Relaxed structures: Ga3SbS4

In Ga3SbS4, one Sb atom in 4 was replaced by Mn or Sn. All runs used one cell of 32 atoms, in which the atoms and the lattice relaxed.

Mn substituting for Sb in Ga3SbS4 (I4/mmm), 1 in 4, spin-polarized, relaxed in PBEsol (VASP):
{"group": "I4/mmm", "cell": {"a": 7.509, "c": 21.2}, "sites": [["Ga", "4c", 0, 0.5, 0], ["Ga", "4e", 0, 0, 0.2487], ["Ga", "16m", 0.2474, 0.2474, 0.1229], ["Mn", "2a", 0, 0, 0], ["S", "4e", 0, 0, 0.1171], ["S", "4e", 0, 0, 0.3723], ["S", "8f", 0.25, 0.25, 0.25], ["S", "8g", 0, 0.5, 0.1214], ["S", "8h", 0.2364, 0.2364, 0], ["Sb", "2b", 0, 0, 0.5], ["Sb", "4d", 0, 0.5, 0.25]]}

Sn substituting for Sb in Ga3SbS4 (I4/mmm), 1 in 4, relaxed in PBEsol (VASP):
{"group": "I4/mmm", "cell": {"a": 7.602, "c": 21.335}, "sites": [["Ga", "4c", 0, 0.5, 0], ["Ga", "4e", 0, 0, 0.2501], ["Ga", "16m", 0.2494, 0.2494, 0.1248], ["S", "4e", 0, 0, 0.1295], ["S", "4e", 0, 0, 0.3715], ["S", "8f", 0.25, 0.25, 0.25], ["S", "8g", 0, 0.5, 0.1219], ["S", "8h", 0.249, 0.249, 0.5], ["Sb", "2b", 0, 0, 0.5], ["Sb", "4d", 0, 0.5, 0.25], ["Sn", "2a", 0, 0, 0]]}
